Relaxed structures from a DFT study of these cases:
- bis(acetylacetonato)dioxomolybdenum adsorbed on amorphous WO3 with 4.1 OH per nm² (a model of tungsten's native oxide)
- the reaction O-H* + MoO2(acac)2 → O-MoO(OH)(acac)2* (MoO2(acac)2 = bis(acetylacetonato)dioxomolybdenum) on amorphous WO3 with 4.1 OH per nm² (a model of tungsten's native oxide)
- the reaction MoO2(acac)2 → MoO2(acac)* + acac* (MoO2(acac)2 = bis(acetylacetonato)dioxomolybdenum) on amorphous WO3 with 4.1 OH per nm² (a model of tungsten's native oxide)
- the reaction O-H* + MoO2(acac)2 → O-MoO2(acac)* + Hacac (MoO2(acac)2 = bis(acetylacetonato)dioxomolybdenum) on amorphous WO3 with 4.1 OH per nm² (a model of tungsten's native oxide)

They can include metastable forms and reference structures, such as a clean host or a free molecule. Learned potentials proposed many of the starting structures, and made any amorphous part.

A slab (C10H20MoO81W24), relaxed in r2SCAN+rVV10 with the first 41 atoms held:
136
Lattice="13 0 0 -6.5 11.2583 0 0 0 35" pbc="T T F"
O 9.265 6.312 6
O 4.03 7.802 6.834
O 5.082 1.396 6.901
O 6.802 7.093 6.996
W 8.525 6.497 7.505
O 9.619 2.319 7.848
W 5.19 7.299 7.954
O -4.59 11.031 8.09
O 8.461 4.839 8.161
O -3.351 7.589 8.39
W 5.209 1.922 8.495
O -0.436 8.037 8.542
O 4.078 3.421 8.591
O 6.772 2.964 8.651
O 0 2.267 8.779
O 4.562 5.848 8.786
O 1.914 5.646 9.039
W 8.707 3.062 9.056
O 5.324 8.605 9.173
O 6.236 0.538 9.312
O -2.498 9.728 9.434
O 3.776 1.086 9.534
O 7.17 6.813 9.628
W -1.751 8.041 9.59
W 3.144 4.679 9.686
W -3.952 10.958 9.659
O -5.116 9.355 10.006
O -2.032 6.262 10.066
O 8.383 1.628 10.191
O 9.856 3.882 10.182
O 2.038 3.284 10.321
W 0.402 2.379 10.408
O 1.269 0.734 10.642
O -0.513 4.042 10.75
W 6.707 8.163 10.662
W 7.045 0.512 11.014
O 11.819 1.503 11.228
O 2.555 7.682 11.188
O 1.342 10.29 11.179
O 3.686 5.254 11.292
O -0.996 8.367 11.286
O 5.674 9.83 11.305
W -1.928 4.945 11.443
O 5.255 7.305 11.638
O 5.389 0.166 11.756
O -3.491 10.372 11.776
O 9.23 5.72 11.983
O 7.724 7.863 12.199
W 5.11 11.234 12.21
O -0.999 6.107 12.435
W 3.574 7.045 12.377
O 7.264 1.668 12.525
O 3.248 1.667 12.573
O 3.453 10.989 12.711
O 0.574 2.706 12.8
O 10.631 3.747 12.785
W 3.879 0.135 12.938
W -0.71 8.191 13.177
W 8.784 6.785 13.347
O -2.715 7.722 13.299
O 1.017 8.795 13.308
O 2.306 6.065 13.511
O 3.581 8.463 13.575
O -1.381 9.705 13.718
O 6.104 11.204 13.659
O 4.616 5.841 14.072
O 7.245 5.89 14.05
O 5.291 0.953 14.23
W 6.799 1.891 14.332
O 8.666 2.886 14.442
O 2.59 3.537 14.358
O 6.114 3.493 14.374
W 2.367 9.789 14.413
O 7.941 0.054 14.473
W 0.732 3.167 14.478
O 9.708 5.47 14.544
O -3.727 10.934 14.512
O 11.01 1.826 14.728
W 10.207 3.706 14.693
O -0.791 4.159 14.723
H -0.82 6.281 14.848
O -0.541 7.207 14.756
O -4.717 8.175 14.861
W 3.018 5.259 15.072
O 3.96 10.491 15.322
W 6.054 5.508 15.415
O 0.509 1.701 15.458
W -4.631 9.792 15.603
W 11.785 0.465 15.667
O 1.801 9.02 15.839
O 1.309 4.595 15.916
O 4.394 4.646 16.125
O 6.717 10.414 16.078
O 2.729 6.692 16.185
H 2.14 7.489 16.15
O 7.053 1.813 16.25
O 6.006 6.983 16.255
O 10.237 3.723 16.534
H 0.64 5.108 16.457
H 7.548 1.072 16.614
H 7.188 3.575 16.63
O 7.086 4.551 16.644
O -3.735 9.65 17.039
H 2.672 1.483 17.196
O 11.451 0.923 17.274
H -2.257 4.037 17.308
O -0.376 5.69 17.508
H 1.227 0.966 18.103
C 2.164 1.515 18.165
H 4.081 6.719 18.363
H 9.655 2.002 18.472
C 1.911 2.942 18.538
O 0.72 3.347 18.575
H 4.013 3.365 18.658
C 3.025 3.78 18.792
H 2.837 1.04 18.881
H 8.76 3.429 18.985
O -1.811 4.16 19.091
C 2.927 5.116 19.094
H 5.045 5.433 19.107
Mo -0.114 5.31 19.174
C 4.12 5.999 19.185
C 9.421 2.634 19.334
O 1.791 5.73 19.31
C 10.7 3.215 19.831
O -0.721 6.62 20.042
H 8.932 2.034 20.097
H 4.096 6.565 20.117
C 11.298 2.741 20.985
O 0.129 4.215 20.986
H 10.812 1.932 21.508
C -0.504 3.251 21.506
H 1.038 2.174 22.472
C 0.097 2.659 22.742
H -0.557 1.93 23.214
H 0.338 3.458 23.445

A slab (C10H20MoO81W24), relaxed in r2SCAN+rVV10 with the first 41 atoms held:
136
Lattice="13 0 0 -6.5 11.2583 0 0 0 35" pbc="T T F"
O 9.265 6.312 6
O 4.03 7.802 6.834
O 5.082 1.396 6.901
O 6.802 7.093 6.996
W 8.525 6.497 7.505
O 9.619 2.319 7.848
W 5.19 7.299 7.954
O -4.59 11.031 8.09
O 8.461 4.839 8.161
O -3.351 7.589 8.39
W 5.209 1.922 8.495
O -0.436 8.037 8.542
O 4.078 3.421 8.591
O 6.772 2.964 8.651
O 0 2.267 8.779
O 4.562 5.848 8.786
O 1.914 5.646 9.039
W 8.707 3.062 9.056
O 5.324 8.605 9.173
O 6.236 0.538 9.312
O -2.498 9.728 9.434
O 3.776 1.086 9.534
O 7.17 6.813 9.628
W -1.751 8.041 9.59
W 3.144 4.679 9.686
W -3.952 10.958 9.659
O -5.116 9.355 10.006
O -2.032 6.262 10.066
O 8.383 1.628 10.191
O 9.856 3.882 10.182
O 2.038 3.284 10.321
W 0.402 2.379 10.408
O 1.269 0.734 10.642
O -0.513 4.042 10.75
W 6.707 8.163 10.662
W 7.045 0.512 11.014
O 11.819 1.503 11.228
O 2.555 7.682 11.188
O 1.342 10.29 11.179
O 3.686 5.254 11.292
O -0.996 8.367 11.286
O 5.674 9.831 11.301
W -1.931 4.939 11.448
O 5.258 7.3 11.634
O 5.393 0.158 11.762
O -3.488 10.381 11.777
O 9.227 5.719 11.992
O 7.727 7.871 12.198
W 5.116 11.233 12.211
O -0.997 6.109 12.426
W 3.576 7.044 12.376
O 7.26 1.675 12.521
O 3.251 1.674 12.588
O 3.454 10.984 12.707
O 10.643 3.748 12.788
W 3.88 0.14 12.946
O 0.559 2.73 12.867
W -0.7 8.183 13.168
W 8.777 6.79 13.349
O -2.715 7.712 13.313
O 1.018 8.791 13.295
O 2.312 6.076 13.526
O 3.592 8.469 13.557
O 6.12 11.203 13.648
O -1.378 9.684 13.742
O 7.237 5.895 14.046
O 4.618 5.855 14.087
O 5.292 0.94 14.234
W 6.793 1.894 14.329
O 8.65 2.897 14.442
O 6.093 3.489 14.358
O 2.554 3.564 14.436
W 2.391 9.808 14.389
O 7.94 0.056 14.455
W 0.703 3.198 14.539
O -3.736 10.936 14.508
O 9.683 5.474 14.571
O 11.024 1.839 14.691
W 10.189 3.717 14.706
O -0.809 4.217 14.749
H -0.746 6.199 14.718
O -0.518 7.147 14.726
O 8.264 8.194 14.856
W 3.024 5.295 15.101
O 3.965 10.499 15.284
W 6.06 5.498 15.42
O 0.487 1.72 15.506
W -4.655 9.809 15.599
W 11.777 0.49 15.668
O 1.835 9.019 15.814
O 1.29 4.698 15.964
O 4.4 4.64 16.128
O 6.696 10.423 16.08
O 7.062 1.819 16.24
O 2.79 6.734 16.212
H 2.238 7.563 16.154
O 6.037 6.96 16.284
O 10.299 3.661 16.539
H 0.699 5.271 16.485
H -0.686 8.567 16.5
H 7.676 1.178 16.615
H 7.182 3.538 16.614
O 7.103 4.52 16.618
O -3.759 9.657 17.04
H -1.868 3.578 17.091
O 11.355 0.913 17.254
C -0.721 8.563 17.591
O -0.49 3.521 17.894
H 0.303 8.723 17.931
H -1.377 9.364 17.922
O -0.384 6.249 17.982
C -1.188 7.229 18.065
H 3.893 4.904 18.395
H -3.153 7.959 18.473
C -2.497 7.108 18.579
H 8.106 5.079 18.777
H 4.195 6.604 18.83
C -3.014 5.958 19.133
O 1.572 4.817 19.227
C 3.768 5.659 19.166
Mo -0.389 4.448 19.347
H 8.01 6.764 19.308
O -2.306 4.908 19.431
C 2.329 5.821 19.521
C 8.538 5.824 19.451
H 4.316 5.339 20.058
C 1.881 6.957 20.177
H 2.588 7.757 20.342
H 8.412 5.464 20.473
O -0.364 3.333 20.61
O -0.269 6.138 20.667
C 0.609 7.049 20.759
H -0.637 8.726 21.079
C 0.224 8.253 21.558
H 1.034 8.973 21.645
H -0.102 7.937 22.551

A slab (C10H20MoO81W24), relaxed in r2SCAN+rVV10 with the first 41 atoms held:
136
Lattice="13 0 0 -6.5 11.2583 0 0 0 35" pbc="T T F"
O 9.265 6.312 6
O 4.03 7.802 6.834
O 5.082 1.396 6.901
O 6.802 7.093 6.996
W 8.525 6.497 7.505
O 9.619 2.319 7.848
W 5.19 7.299 7.954
O -4.59 11.031 8.09
O 8.461 4.839 8.161
O -3.351 7.589 8.39
W 5.209 1.922 8.495
O -0.436 8.037 8.542
O 4.078 3.421 8.591
O 6.772 2.964 8.651
O 0 2.267 8.779
O 4.562 5.848 8.786
O 1.914 5.646 9.039
W 8.707 3.062 9.056
O 5.324 8.605 9.173
O 6.236 0.538 9.312
O -2.498 9.728 9.434
O 3.776 1.086 9.534
O 7.17 6.813 9.628
W -1.751 8.041 9.59
W 3.144 4.679 9.686
W -3.952 10.958 9.659
O -5.116 9.355 10.006
O -2.032 6.262 10.066
O 8.383 1.628 10.191
O 9.856 3.882 10.182
O 2.038 3.284 10.321
W 0.402 2.379 10.408
O 1.269 0.734 10.642
O -0.513 4.042 10.75
W 6.707 8.163 10.662
W 7.045 0.512 11.014
O 11.819 1.503 11.228
O 2.555 7.682 11.188
O 1.342 10.29 11.179
O 3.686 5.254 11.292
O -0.996 8.367 11.286
O 5.687 9.821 11.312
W -1.931 4.936 11.466
O 5.289 7.282 11.637
O 5.368 0.185 11.748
O -3.508 10.406 11.771
O 9.24 5.683 12.036
O 7.749 7.847 12.192
W 5.125 11.227 12.222
O -1.002 6.12 12.436
W 3.589 7.054 12.362
O 7.214 1.686 12.508
O 3.217 1.691 12.667
O 3.472 10.967 12.7
O 10.713 3.759 12.844
W 3.866 0.145 12.954
O 0.592 2.989 13.121
W -0.745 8.162 13.167
O 2.433 5.971 13.413
W 8.727 6.761 13.372
O -2.74 7.671 13.396
O 0.967 8.643 13.385
O 3.563 8.441 13.585
O -1.409 9.694 13.66
O 6.114 11.192 13.669
O 7.229 5.842 14.066
O 4.657 5.883 14.171
O 5.284 0.9 14.254
W 6.782 1.864 14.33
O 8.595 2.891 14.311
O 7.94 0.023 14.411
O 6.053 3.447 14.435
W 2.406 9.776 14.473
O -3.744 10.882 14.514
O 9.679 5.441 14.642
O 10.905 1.74 14.72
W 10.125 3.668 14.728
W 0.682 3.278 14.817
O -0.655 7.153 14.838
O 8.203 8.161 14.842
O 2.597 3.526 14.94
H -1.462 6.637 15.001
O -0.99 4.007 15.106
W 3.069 5.326 15.108
H 0.425 6.003 15.071
O 1.058 5.246 15.243
O 3.968 10.431 15.331
O 0.407 1.635 15.517
W 6.095 5.453 15.527
W -4.671 9.763 15.612
W 11.771 0.478 15.697
O 1.791 9.052 15.878
O 6.687 10.37 16.113
O 7.151 1.784 16.227
O 4.455 4.731 16.248
O 2.774 6.702 16.305
O 6.172 6.927 16.37
H 7.829 1.177 16.541
O 9.914 3.432 16.581
H 7.283 3.473 16.613
O 7.186 4.455 16.655
H 1.909 6.858 16.737
H -0.519 8.833 16.691
O -3.749 9.547 17.03
H 10.634 3.279 17.21
O 0.794 3.619 17.207
O 11.351 0.941 17.282
O 0.32 6.414 17.845
C -0.46 8.662 17.769
C -0.651 7.209 18.038
H 0.539 8.971 18.075
H 4.471 6.679 18.17
H -1.23 9.261 18.249
H 8.873 4.577 18.379
C -1.921 6.787 18.498
H -2.691 7.541 18.586
O -1.423 4.485 18.732
Mo 0.551 4.324 18.767
C -2.262 5.489 18.789
O 2.412 5.013 18.896
H 4.919 5.226 19.037
C 4.423 6.19 19.148
C 9.357 5.118 19.196
H 8.763 6.002 19.417
C 2.995 5.994 19.507
O 0.655 3.028 19.833
H 4.939 6.812 19.876
H 9.395 4.456 20.062
O 0.303 5.671 20.42
C 2.355 6.819 20.417
C 1.038 6.607 20.851
H 2.925 7.624 20.858
H -0.436 8.002 21.443
C 0.427 7.498 21.886
H 1.125 8.239 22.264
H 0.048 6.888 22.707

A slab (C10H20MoO81W24), relaxed in r2SCAN+rVV10 with the first 41 atoms held:
136
Lattice="13 0 0 -6.5 11.2583 0 0 0 35" pbc="T T F"
O 9.265 6.312 6
O 4.03 7.802 6.834
O 5.082 1.396 6.901
O 6.802 7.093 6.996
W 8.525 6.497 7.505
O 9.619 2.319 7.848
W 5.19 7.299 7.954
O -4.59 11.031 8.09
O 8.461 4.839 8.161
O -3.351 7.589 8.39
W 5.209 1.922 8.495
O -0.436 8.037 8.542
O 4.078 3.421 8.591
O 6.772 2.964 8.651
O 0 2.267 8.779
O 4.562 5.848 8.786
O 1.914 5.646 9.039
W 8.707 3.062 9.056
O 5.324 8.605 9.173
O 6.236 0.538 9.312
O -2.498 9.728 9.434
O 3.776 1.086 9.534
O 7.17 6.813 9.628
W -1.751 8.041 9.59
W 3.144 4.679 9.686
W -3.952 10.958 9.659
O -5.116 9.355 10.006
O -2.032 6.262 10.066
O 8.383 1.628 10.191
O 9.856 3.882 10.182
O 2.038 3.284 10.321
W 0.402 2.379 10.408
O 1.269 0.734 10.642
O -0.513 4.042 10.75
W 6.707 8.163 10.662
W 7.045 0.512 11.014
O 11.819 1.503 11.228
O 2.555 7.682 11.188
O 1.342 10.29 11.179
O 3.686 5.254 11.292
O -0.996 8.367 11.286
O 5.679 9.831 11.307
W -1.933 4.934 11.454
O 5.27 7.294 11.64
O 5.376 0.187 11.744
O -3.501 10.399 11.77
O 9.226 5.727 11.992
O 7.733 7.871 12.198
W 5.119 11.231 12.217
O -1.007 6.109 12.441
W 3.577 7.036 12.366
O 7.251 1.662 12.532
O 3.246 1.695 12.623
O 3.466 10.961 12.714
O 10.62 3.751 12.783
W 3.877 0.15 12.94
O 0.645 2.842 12.885
W -0.727 8.166 13.174
W 8.753 6.774 13.353
O -2.725 7.696 13.38
O 0.989 8.677 13.368
O 2.39 5.992 13.465
O 3.568 8.442 13.581
O -1.392 9.701 13.659
O 6.126 11.203 13.658
O 7.245 5.861 14.046
O 4.665 5.832 14.113
O 5.286 0.918 14.244
W 6.79 1.874 14.346
O 7.939 0.008 14.442
O 8.625 2.863 14.445
O 6.079 3.463 14.406
W 2.406 9.775 14.448
O -3.741 10.921 14.502
W 0.726 3.256 14.567
O 9.691 5.457 14.584
O 10.945 1.771 14.676
O 2.61 3.501 14.729
W 10.169 3.681 14.726
O -0.896 4.079 14.793
O -0.617 7.159 14.822
O 8.223 8.188 14.846
H -1.406 6.609 14.964
W 3.1 5.306 15.117
O 3.969 10.449 15.316
H 0.493 5.828 15.38
O 0.427 1.759 15.496
O 1.119 5.078 15.507
W 6.105 5.478 15.481
W -4.66 9.797 15.594
W 11.771 0.49 15.661
O 1.795 9.011 15.866
O 6.709 10.442 16.1
O 4.456 4.691 16.215
O 2.896 6.778 16.179
H 2.284 7.565 16.166
O 7.064 1.77 16.252
H 3.347 1.918 16.253
O 6.116 6.965 16.295
H 7.642 1.096 16.625
H 7.293 3.539 16.647
O 10.242 3.635 16.559
O 7.202 4.517 16.629
H -3.087 5.88 16.947
O -3.737 9.613 17.016
O 11.344 0.936 17.24
H -2.038 3.998 17.178
C 3.424 1.731 17.326
H -2.622 7.568 17.314
H 3.738 0.704 17.5
H 4.186 2.421 17.697
C -2.58 6.535 17.651
O 1.699 3.246 17.901
C 2.133 2.052 18.008
O -0.912 4.852 17.967
C -1.181 6.1 17.955
H -0.58 8.137 18.124
C -0.249 7.117 18.258
H 2.946 7.862 18.522
H -3.139 6.474 18.592
H 1.574 9.006 18.573
H 1.864 0.041 18.691
C 1.453 1.04 18.714
C 1.048 6.924 18.691
O 1.56 5.761 18.94
C 1.967 8.068 18.957
C 0.233 1.227 19.338
O -0.327 2.388 19.492
H 6.31 10.389 19.531
Mo 0.649 4.126 19.629
H 11.412 0.225 19.745
C 12.476 0.087 19.928
H 2.106 8.146 20.039
O -0.454 4.94 20.621
O 1.864 3.569 20.654
H 12.631 0.095 21.011

A slab (C10H20MoO81W24), relaxed in r2SCAN+rVV10 with the first 41 atoms held:
136
Lattice="13 0 0 -6.5 11.2583 0 0 0 35" pbc="T T F"
O 9.265 6.312 6
O 4.03 7.802 6.834
O 5.082 1.396 6.901
O 6.802 7.093 6.996
W 8.525 6.497 7.505
O 9.619 2.319 7.848
W 5.19 7.299 7.954
O -4.59 11.031 8.09
O 8.461 4.839 8.161
O -3.351 7.589 8.39
W 5.209 1.922 8.495
O -0.436 8.037 8.542
O 4.078 3.421 8.591
O 6.772 2.964 8.651
O 0 2.267 8.779
O 4.562 5.848 8.786
O 1.914 5.646 9.039
W 8.707 3.062 9.056
O 5.324 8.605 9.173
O 6.236 0.538 9.312
O -2.498 9.728 9.434
O 3.776 1.086 9.534
O 7.17 6.813 9.628
W -1.751 8.041 9.59
W 3.144 4.679 9.686
W -3.952 10.958 9.659
O -5.116 9.355 10.006
O -2.032 6.262 10.066
O 8.383 1.628 10.191
O 9.856 3.882 10.182
O 2.038 3.284 10.321
W 0.402 2.379 10.408
O 1.269 0.734 10.642
O -0.513 4.042 10.75
W 6.707 8.163 10.662
W 7.045 0.512 11.014
O 11.819 1.503 11.228
O 2.555 7.682 11.188
O 1.342 10.29 11.179
O 3.686 5.254 11.292
O -0.996 8.367 11.286
O 5.669 9.823 11.287
W -1.924 4.942 11.469
O 5.285 7.289 11.639
O 5.374 0.203 11.759
O -3.5 10.421 11.784
O 9.25 5.695 12.03
O 7.756 7.861 12.186
W 5.094 11.217 12.202
O -0.993 6.127 12.433
W 3.587 7.044 12.362
O 7.236 1.691 12.508
O 3.225 1.699 12.689
O 3.441 10.949 12.688
O 10.73 3.775 12.854
W 3.871 0.152 12.974
O 0.604 3.018 13.17
W -0.741 8.167 13.171
O 2.394 5.988 13.437
W 8.741 6.775 13.364
O -2.726 7.688 13.391
O 0.98 8.651 13.355
O 3.559 8.437 13.578
O 6.077 11.156 13.648
O -1.392 9.707 13.656
O 7.232 5.859 14.023
O 4.651 5.852 14.102
O 5.303 0.919 14.274
W 6.799 1.896 14.319
O 8.607 2.924 14.301
O 7.928 0.006 14.415
O 6.055 3.469 14.406
W 2.378 9.76 14.453
O -3.727 10.891 14.542
O 9.686 5.464 14.638
O 10.873 1.735 14.697
W 10.139 3.696 14.739
O -0.63 7.176 14.838
O 8.214 8.171 14.831
W 0.701 3.251 14.878
O 2.599 3.522 14.944
O -0.986 3.985 15.148
W 3.068 5.346 15.102
H -1.446 6.696 15.052
H 0.441 5.976 15.186
O 3.929 10.407 15.313
O 1.072 5.231 15.385
O 0.377 1.563 15.465
W 6.086 5.493 15.476
W -4.704 9.772 15.606
W 11.729 0.47 15.665
O 1.747 8.993 15.857
O 6.628 10.334 16.079
O 7.212 1.828 16.207
O 4.464 4.739 16.206
O 2.919 6.775 16.242
H 2.285 7.541 16.233
O 6.12 6.982 16.292
H 7.963 1.293 16.489
O 9.894 3.451 16.591
H 7.337 3.562 16.584
O 7.193 4.535 16.617
H 4.965 0.229 16.709
O -3.857 9.55 17.065
O 11.284 0.921 17.248
O 0.931 3.325 17.171
H 10.616 3.277 17.207
C 4.983 0.377 17.793
O 3.003 1.636 17.94
H 6.017 0.397 18.126
C 4.253 1.633 18.131
H -2.052 10.789 18.227
H 6.501 9.941 18.35
C 4.948 2.759 18.63
H 4.809 6.017 18.581
H 6.024 2.702 18.715
Mo 1.496 2.982 18.784
O 3.06 4.175 18.82
C 4.345 3.975 18.872
O 0.582 1.235 18.994
H 6.192 5.038 19.127
C 5.121 5.194 19.227
C 6.354 10.295 19.373
H 5.333 10.673 19.426
C 0.807 0.144 19.652
O 0.504 3.909 19.785
H 6.493 9.467 20.064
H 4.877 5.479 20.255
O 2.538 2.244 20.522
C 1.834 0 20.568
C 2.64 1.071 20.984
H -4.541 10.297 21.044
H 4.666 0.971 21.567
C 3.683 0.867 22.037
H -2.884 11.149 22.51
H 3.604 1.656 22.786

A slab (C5H12MoO79W24), relaxed in r2SCAN+rVV10 with the first 41 atoms held:
121
Lattice="13 0 0 -6.5 11.2583 0 0 0 35" pbc="T T F"
O 9.265 6.312 6
O 4.03 7.802 6.834
O 5.083 1.396 6.901
O 6.802 7.093 6.996
W 8.525 6.497 7.505
O 9.619 2.319 7.848
W 5.19 7.299 7.954
O -4.59 11.031 8.09
O 8.461 4.839 8.161
O -3.351 7.589 8.39
W 5.209 1.922 8.495
O -0.436 8.037 8.541
O 4.078 3.421 8.591
O 6.772 2.964 8.651
O 0 2.267 8.779
O 4.562 5.848 8.786
O 1.914 5.646 9.039
W 8.707 3.062 9.056
O 5.324 8.605 9.173
O 6.236 0.538 9.312
O -2.498 9.727 9.434
O 3.776 1.086 9.534
O 7.17 6.813 9.628
W -1.751 8.041 9.59
W 3.143 4.679 9.686
W -3.952 10.958 9.659
O -5.116 9.355 10.006
O -2.032 6.262 10.066
O 8.383 1.628 10.191
O 9.856 3.882 10.182
O 2.038 3.284 10.321
W 0.402 2.379 10.408
O 1.269 0.734 10.642
W 6.707 8.163 10.662
O -0.513 4.042 10.75
W 7.045 0.512 11.014
O 11.819 1.503 11.228
O 2.555 7.682 11.188
O 1.342 10.29 11.179
O 3.686 5.254 11.291
O -0.996 8.367 11.286
O 5.691 9.842 11.305
W -1.929 4.939 11.443
O 5.264 7.311 11.638
O 5.391 0.153 11.761
O -3.49 10.387 11.782
O 9.233 5.71 12.019
O 7.745 7.878 12.195
W 5.13 11.237 12.222
O -1 6.11 12.424
W 3.569 7.041 12.381
O 7.238 1.697 12.497
O 3.255 1.68 12.596
O 3.471 10.963 12.71
O 10.658 3.731 12.773
O 0.579 2.758 12.869
W 3.883 0.144 12.95
W -0.711 8.18 13.175
W 8.757 6.799 13.35
O -2.717 7.7 13.343
O 1.018 8.783 13.313
O 2.325 6.055 13.503
O 3.589 8.464 13.572
O -1.384 9.686 13.736
O 6.139 11.2 13.662
O 7.253 5.89 14.046
O 4.642 5.861 14.082
O 5.302 0.944 14.233
W 6.804 1.902 14.314
O 7.944 0.057 14.396
O 8.663 2.891 14.351
O 6.106 3.494 14.367
W 2.373 9.798 14.381
W 0.726 3.238 14.537
O 2.583 3.557 14.489
O -3.734 10.937 14.518
O 11.043 1.825 14.632
O 9.697 5.449 14.615
W 10.192 3.71 14.676
H -0.726 6.191 14.702
O -0.53 7.147 14.723
O -0.808 4.234 14.75
O 8.238 8.213 14.845
W 3.062 5.314 15.108
O 3.959 10.525 15.28
W 6.075 5.492 15.447
O 0.481 1.771 15.509
W 11.769 0.496 15.648
W -4.664 9.819 15.608
O 1.823 9.096 15.857
O 1.301 4.775 15.957
O 4.44 4.637 16.138
O 6.701 10.478 16.109
O 7.136 1.803 16.214
O 2.862 6.761 16.167
O 6.053 6.974 16.268
H 0.788 5.467 16.432
H 7.72 1.111 16.544
O 10.254 3.519 16.529
H 7.281 3.571 16.626
O 7.169 4.545 16.61
H -2.491 7.114 16.737
H 10.623 2.761 17.027
H -1.528 5.645 17.032
O -3.752 9.626 17.03
O 11.327 1.077 17.199
C -1.815 6.613 17.433
O 0.527 7.009 17.436
O 3.925 8.889 17.647
C -0.625 7.475 17.693
Mo 2.55 7.914 17.74
C -0.841 8.753 18.247
H -2.374 6.465 18.359
H -1.863 9.079 18.368
O 1.432 9.295 18.627
C 0.164 9.571 18.703
H 6.918 0.416 18.89
O 2.87 6.831 18.987
C -0.134 10.868 19.377
H -1.197 11.094 19.363
H 0.219 10.826 20.41

A slab (C5H12MoO79W24), relaxed in r2SCAN+rVV10 with the first 41 atoms held:
121
Lattice="13 0 0 -6.5 11.2583 0 0 0 35" pbc="T T F"
O 9.265 6.312 6
O 4.03 7.802 6.834
O 5.082 1.396 6.901
O 6.802 7.093 6.996
W 8.525 6.497 7.505
O 9.619 2.319 7.848
W 5.19 7.299 7.954
O -4.59 11.031 8.09
O 8.461 4.839 8.161
O -3.351 7.589 8.39
W 5.209 1.922 8.495
O -0.436 8.037 8.541
O 4.078 3.421 8.591
O 6.772 2.964 8.651
O 0 2.267 8.779
O 4.562 5.848 8.786
O 1.914 5.646 9.039
W 8.707 3.062 9.056
O 5.324 8.605 9.173
O 6.236 0.538 9.312
O -2.498 9.728 9.434
O 3.776 1.086 9.534
O 7.17 6.813 9.628
W -1.751 8.041 9.59
W 3.144 4.679 9.686
W -3.952 10.958 9.659
O -5.116 9.355 10.006
O -2.032 6.262 10.066
O 8.383 1.628 10.191
O 9.856 3.882 10.182
O 2.038 3.284 10.321
W 0.402 2.379 10.408
O 1.269 0.734 10.642
O -0.513 4.042 10.75
W 6.707 8.163 10.662
W 7.045 0.512 11.014
O 11.819 1.503 11.228
O 2.555 7.682 11.188
O 1.342 10.29 11.179
O 3.686 5.254 11.291
O -0.996 8.367 11.286
O 5.692 9.841 11.307
W -1.929 4.938 11.444
O 5.264 7.311 11.639
O 5.391 0.152 11.761
O -3.491 10.388 11.782
O 9.233 5.708 12.021
O 7.745 7.876 12.194
W 5.131 11.237 12.223
O -1 6.109 12.425
W 3.569 7.041 12.382
O 7.236 1.698 12.496
O 3.255 1.68 12.598
O 3.471 10.966 12.707
O 10.66 3.731 12.774
O 0.579 2.762 12.877
W 3.883 0.144 12.951
W -0.714 8.179 13.175
O -2.717 7.697 13.346
O 1.015 8.785 13.317
W 8.755 6.797 13.351
O 2.325 6.051 13.501
O 3.584 8.464 13.573
O -1.388 9.685 13.736
O 6.138 11.202 13.665
O 7.251 5.89 14.048
O 4.642 5.863 14.084
O 5.303 0.943 14.234
W 6.804 1.903 14.314
O 8.662 2.89 14.347
O 7.946 0.059 14.396
O 6.104 3.495 14.37
W 2.372 9.798 14.385
W 0.725 3.24 14.545
O 2.583 3.556 14.498
O -3.734 10.937 14.518
O 11.042 1.824 14.635
O 9.695 5.447 14.617
W 10.191 3.709 14.678
H -0.73 6.191 14.704
O -0.529 7.146 14.722
O -0.812 4.233 14.757
O 8.236 8.212 14.843
W 3.062 5.315 15.108
O 3.96 10.523 15.281
O 0.48 1.772 15.515
W 6.073 5.494 15.45
W -4.662 9.817 15.609
W 11.77 0.495 15.651
O 1.819 9.099 15.861
O 1.297 4.781 15.955
O 4.438 4.64 16.142
O 6.704 10.478 16.112
O 7.139 1.805 16.214
O 2.859 6.764 16.166
O 6.054 6.976 16.271
H 0.782 5.476 16.423
H 7.734 1.121 16.542
O 10.245 3.514 16.531
H 7.282 3.571 16.626
O 7.169 4.546 16.612
H -2.452 7.106 16.692
H 10.612 2.754 17.028
O -3.747 9.619 17.028
H -1.538 5.628 17.069
O 11.327 1.075 17.201
C -1.824 6.61 17.436
O 0.519 7.01 17.435
C -0.632 7.459 17.726
Mo 2.546 7.912 17.742
O 3.916 8.893 17.652
H -2.434 6.498 18.335
C -0.847 8.714 18.33
H -1.868 9.026 18.486
O 1.429 9.286 18.642
C 0.161 9.541 18.767
H 6.766 0.401 18.865
O 2.875 6.822 18.982
C -0.132 10.831 19.456
H -1.2 10.977 19.598
H 0.38 10.855 20.419
